Relaxed point defects in MgAs2 (I4122)

Each is one defect in a periodic cell, named by the atoms that it adds and removes. Nearby atoms may have rearranged, and its site needn't be the most stable one. Unless it was free, the lattice is the bulk crystal's, which may come from another functional.

Sc in place of one As atom (As31Mg16Sc, charge -2), loosely relaxed in r2SCAN:
48
Lattice="-7.9448 7.9448 0 -7.9448 -7.9448 0 -7.9448 0 9.2043" pbc="T T T"
As -11.296 -2.22 0.592
As -3.685 -2.175 0.628
Mg -15.693 0.521 0.587
As -4.322 1.95 0.616
Mg -8.035 4.306 0.858
As -13.127 0.533 1.117
Mg -7.834 -3.971 1.203
As -2.097 -0.566 1.664
As -9.855 -0.522 1.673
As -5.947 0.535 1.797
Mg -12.391 3.293 1.792
Mg -11.658 -4.071 2.436
As -7.419 2.221 2.831
As -8.256 -1.936 2.887
As -16.032 2.04 2.961
As -8.551 5.914 2.974
Mg -11.854 -0.003 3.324
Mg -3.943 0.053 3.527
As -14.117 3.39 3.859
As -13.806 -4.22 4.049
As -10.152 4.407 4.072
As -9.762 -3.407 4.212
Mg -7.872 0.176 4.54
Mg -16.082 0.036 4.7
As -12.459 1.953 5.008
As -12.236 -5.735 5.23
As -11.144 -1.651 5.319
As -11.619 6.014 5.302
Mg -15.919 -3.868 5.702
Mg -15.713 4.185 5.923
As -13.802 -7.339 6.282
As -13.876 0.422 6.316
As -18.059 -0.349 6.511
As -9.5 -0.274 6.615
Mg -11.741 3.808 6.839
Mg -11.844 -3.415 7.022
As -16.37 -1.874 7.412
As -15.369 -5.803 7.52
As -15.344 2.033 7.479
As -15.848 6.106 7.781
Mg -11.775 -0.095 8.053
Mg -21.187 -1.245 8.249
Sc -20.186 1.787 8.242
As -13.915 -4.072 8.522
As -17.683 -3.641 8.578
As -13.752 3.534 8.651
As -18.351 3.641 9.126
Mg -15.833 0.04 9.196

Sc in place of one As atom (As31Mg16Sc), loosely relaxed in r2SCAN:
48
Lattice="-7.9448 7.9448 0 -7.9448 -7.9448 0 -7.9448 0 9.2043" pbc="T T T"
Mg -8.073 -0.193 0.264
As -11.642 -1.808 0.544
As -3.55 -2.056 0.606
As -4.292 1.956 0.577
Mg -7.951 -4.023 1.057
As -10.492 0.454 1.121
Mg -7.899 3.886 1.132
As -13.974 0.196 1.744
As -9.883 7.38 1.701
As -5.829 0.435 1.765
Sc -12.454 2.333 1.765
Mg -11.785 -3.896 2.291
Mg -5.378 -2.294 2.726
As -8.059 -1.946 2.71
As -15.473 1.855 2.81
As -7.396 1.967 2.912
As -8.439 5.784 2.904
Mg -11.896 -0.383 3.277
Mg -3.67 0.227 3.517
As -9.613 -3.55 3.876
As -10.051 4.233 3.905
As -13.842 -4.376 4.027
As -13.854 3.32 4.013
Mg -15.861 -0.159 4.58
Mg -7.87 -0.073 4.552
As -11.56 5.837 5.042
As -11.215 -2.105 5.09
As -12.244 1.796 5.052
As -12.349 -5.895 5.251
Mg -15.976 -3.962 5.708
Mg -15.848 3.775 5.811
As -18.043 -0.447 6.223
As -9.794 -0.546 6.341
As -13.808 0.308 6.262
As -13.919 -7.438 6.354
Mg -11.902 3.899 6.839
Mg -11.947 -3.9 6.95
As -16.46 -1.916 7.409
As -15.37 1.765 7.517
As -16.288 5.814 7.532
As -15.397 -5.869 7.558
Mg -11.842 -0.078 8.042
Mg -20.007 0.322 8.182
As -13.856 3.383 8.59
As -17.973 -3.378 8.672
As -17.896 4.312 8.674
As -13.723 -4.5 8.781
Mg -15.866 7.894 9.158

Sc in place of one As atom (As31Mg16Sc, charge +2), relaxed in r2SCAN:
48
Lattice="-7.9448 7.9448 0 -7.9448 -7.9448 0 -7.9448 0 9.2043" pbc="T T T"
Mg -15.762 -0.03 0.014
As -3.548 -2.12 0.599
As -11.366 -2.021 0.588
As -4.305 1.883 0.581
Mg -8.004 -4.067 1.051
Mg -7.892 3.855 1.1
As -13.539 0.448 1.515
As -9.818 -0.47 1.702
As -5.889 0.376 1.71
As -9.87 7.355 1.678
Sc -12.382 2.908 1.778
Mg -11.936 -3.996 2.288
As -15.304 1.812 2.664
Mg -5.406 -2.102 2.758
As -8.307 -2.045 2.867
As -7.456 1.893 2.858
As -8.448 5.755 2.859
Mg -11.904 -0.219 3.419
Mg -3.616 0.309 3.484
As -10.109 4.246 3.867
As -13.944 -4.424 3.988
As -9.854 -3.61 3.98
As -13.953 3.418 3.97
Mg -15.811 -0.18 4.501
Mg -7.954 -0.009 4.651
As -12.269 1.96 5.031
As -11.593 5.879 5.009
As -12.413 -5.885 5.223
As -11.35 -2.071 5.176
Mg -16.022 -4.055 5.668
Mg -15.951 3.858 5.807
As -18.006 -0.445 6.168
As -13.793 0.383 6.184
As -13.936 -7.416 6.38
As -9.858 -0.549 6.395
Mg -11.893 3.92 6.823
Mg -11.996 -3.916 6.945
As -16.402 -1.966 7.277
As -15.324 1.871 7.422
As -15.354 -5.834 7.624
As -16.324 5.827 7.573
Mg -20.019 -0.211 8.03
Mg -11.904 -0.13 8.042
As -17.852 -3.526 8.512
As -13.808 3.398 8.614
As -17.91 4.248 8.655
As -13.79 -4.244 8.778
Mg -15.813 -0.121 9.11

Sc in place of one As atom (As31Mg16Sc, charge +4), loosely relaxed in r2SCAN:
48
Lattice="-7.9448 7.9448 0 -7.9448 -7.9448 0 -7.9448 0 9.2043" pbc="T T T"
As -11.417 -2.007 0.572
As -4.312 1.87 0.584
As -3.58 -2.183 0.654
Mg -8.056 -4.094 1.098
Mg -7.832 3.871 1.089
As -13.546 0.984 1.209
As -9.843 -0.455 1.648
As -5.932 0.394 1.7
As -9.91 7.336 1.683
Sc -11.941 3.171 2.104
Mg -11.955 -4.003 2.275
As -15.34 1.829 2.724
As -8.364 -2.035 2.848
As -8.406 5.8 2.82
Mg -5.537 -1.999 2.873
As -7.49 1.916 2.852
Mg -11.795 -0.131 3.401
Mg -3.644 0.355 3.426
As -10.022 4.304 3.924
As -13.955 -4.43 3.979
As -9.892 -3.614 3.968
As -13.957 3.459 3.959
Mg -15.793 -0.188 4.53
Mg -8.068 0 4.607
As -12.246 2.013 4.994
As -11.572 5.91 5.004
As -12.455 -5.929 5.208
As -11.422 -2.107 5.18
Mg -15.954 -3.995 5.678
Mg -15.97 3.859 5.786
As -13.743 0.381 6.143
As -17.952 -0.448 6.151
As -6.048 0.457 6.28
As -9.908 -0.602 6.414
Mg -11.868 3.93 6.823
Mg -11.902 -4.097 6.98
As -16.383 -1.964 7.323
As -15.274 1.87 7.36
As -15.441 -5.944 7.526
As -16.365 5.776 7.581
Mg -20.04 -0.434 7.821
Mg -11.92 -0.149 8.072
As -17.855 -3.513 8.529
As -13.783 3.396 8.587
As -17.918 4.188 8.711
As -13.712 -4.865 8.984
Mg -15.83 -0.045 9.086
Mg -7.972 -0.047 9.159

Sc in place of one As atom (As31Mg16Sc, charge -1, atomic moments summing to 0.5 μB), relaxed in r2SCAN:
48
Lattice="-7.9448 7.9448 0 -7.9448 -7.9448 0 -7.9448 0 9.2043" pbc="T T T"
Mg -8.288 0.513 0.006
Mg -7.964 -7.886 0.055
As -10.255 2.796 0.129
As -11.479 -1.925 0.57
As -4.356 2.084 0.572
As -3.777 -1.833 0.683
Mg -8.172 4.205 0.867
Mg -7.8 -3.907 1.141
As -13.746 0.381 1.535
As -2.073 -0.433 1.732
As -6.026 0.654 1.698
As -9.943 -0.433 1.833
Mg -11.843 3.797 2.002
Mg -11.845 -3.894 2.352
As -15.301 1.903 2.748
As -8.315 -1.937 2.88
As -7.436 2.301 2.886
As -8.501 5.965 2.934
Mg -12.013 -0.16 3.461
Mg -4.063 0.112 3.477
As -13.757 3.465 3.864
As -9.796 -3.493 4.073
As -10.043 4.472 4.144
As -13.773 -4.267 4.166
Mg -7.956 0.222 4.508
Mg -15.972 0.068 4.625
As -12.241 1.937 5.059
As -12.22 -5.8 5.326
As -11.55 6.109 5.298
As -11.248 -1.97 5.363
Mg -15.674 4.097 5.672
Mg -15.795 -3.708 5.845
As -13.883 -7.307 6.298
As -13.783 0.443 6.253
As -18.007 -0.221 6.43
As -9.651 -0.428 6.462
Mg -11.579 3.782 6.826
As -15.273 2.066 7.307
Mg -11.406 -3.528 7.533
As -16.368 -1.688 7.518
As -15.396 -5.779 7.566
As -16.078 5.884 7.627
Mg -13.37 6.256 7.613
Mg -11.836 0.031 8.055
Sc -20.313 1.476 8.546
As -13.793 -4.214 8.632
As -17.778 -3.363 8.646
As -13.799 3.604 8.554

Sc in place of one As atom (As31Mg16Sc, charge +1, atomic moments summing to 0.4 μB), loosely relaxed in r2SCAN:
48
Lattice="-7.9448 7.9448 0 -7.9448 -7.9448 0 -7.9448 0 9.2043" pbc="T T T"
As -3.529 -2.113 0.578
As -11.419 -1.998 0.564
As -4.299 1.875 0.561
Mg -8.012 -4.071 1.03
Mg -7.9 3.849 1.134
As -13.675 0.352 1.587
As -9.875 -0.425 1.678
As -5.883 0.371 1.703
Sc -12.435 2.734 1.691
As -9.864 7.355 1.67
Mg -11.907 -3.989 2.272
Mg -5.375 -2.153 2.716
As -15.389 1.827 2.699
As -8.292 -2.04 2.831
As -7.452 1.874 2.877
As -8.429 5.774 2.873
Mg -11.918 -0.23 3.423
Mg -3.613 0.27 3.488
As -10.09 4.244 3.849
As -13.91 -4.459 3.991
As -9.821 -3.611 3.967
As -13.947 3.425 3.952
Mg -15.861 -0.16 4.536
Mg -7.885 -0.048 4.669
As -12.273 1.958 5.013
As -11.581 5.869 5
As -12.367 -5.906 5.227
As -11.355 -2.093 5.164
Mg -16.009 -4.033 5.655
Mg -15.913 3.87 5.79
As -18.038 -0.44 6.224
As -13.806 0.398 6.182
As -13.871 -7.439 6.423
As -9.844 -0.571 6.361
Mg -11.92 3.944 6.816
Mg -11.942 -3.959 6.969
As -16.412 -1.96 7.288
As -15.345 1.875 7.426
As -16.262 5.852 7.537
As -15.378 -5.858 7.567
Mg -11.889 -0.133 8.011
Mg -19.946 0.165 8.292
As -17.884 -3.506 8.517
As -13.822 3.392 8.624
As -17.857 4.277 8.649
As -13.821 -4.286 8.733
Mg -15.86 -0.098 9.116
Mg -23.723 -0.027 9.197

Sc in place of one As atom (As31Mg16Sc, charge +3, atomic moments summing to 0.5 μB), loosely relaxed in r2SCAN:
48
Lattice="-7.9448 7.9448 0 -7.9448 -7.9448 0 -7.9448 0 9.2043" pbc="T T T"
Mg -15.828 -0.049 0.004
As -3.573 -2.178 0.628
As -11.393 -1.999 0.577
As -4.31 1.87 0.577
Mg -8.018 -4.068 1.071
Mg -7.868 3.854 1.08
As -13.556 0.725 1.4
As -9.837 -0.44 1.673
As -5.913 0.385 1.706
As -9.9 7.33 1.678
Sc -12.162 3.031 1.998
Mg -11.942 -4.002 2.269
As -15.337 1.849 2.712
Mg -5.482 -2.044 2.82
As -8.431 5.764 2.829
As -8.343 -2.023 2.851
As -7.471 1.909 2.856
Mg -11.919 -0.193 3.362
Mg -3.634 0.326 3.453
As -10.067 4.254 3.888
As -13.94 -4.426 3.979
As -9.874 -3.602 3.965
As -13.97 3.457 3.997
Mg -15.793 -0.187 4.491
Mg -8.019 0.005 4.634
As -12.259 1.986 5.005
As -11.568 5.888 5.005
As -12.421 -5.905 5.213
As -11.386 -2.069 5.16
Mg -15.98 -4.039 5.674
Mg -15.986 3.858 5.809
As -17.948 -0.46 6.142
As -13.767 0.372 6.15
As -6.012 0.497 6.326
As -9.889 -0.566 6.409
Mg -11.874 3.914 6.821
Mg -11.973 -3.969 6.944
As -16.373 -1.978 7.303
As -15.291 1.864 7.385
As -15.385 -5.9 7.599
As -16.35 5.808 7.579
Mg -19.998 -0.357 7.866
Mg -11.924 -0.156 8.06
As -17.852 -3.515 8.524
As -13.794 3.395 8.595
As -17.917 4.209 8.663
As -13.708 -4.565 8.876
Mg -15.83 -0.078 9.097
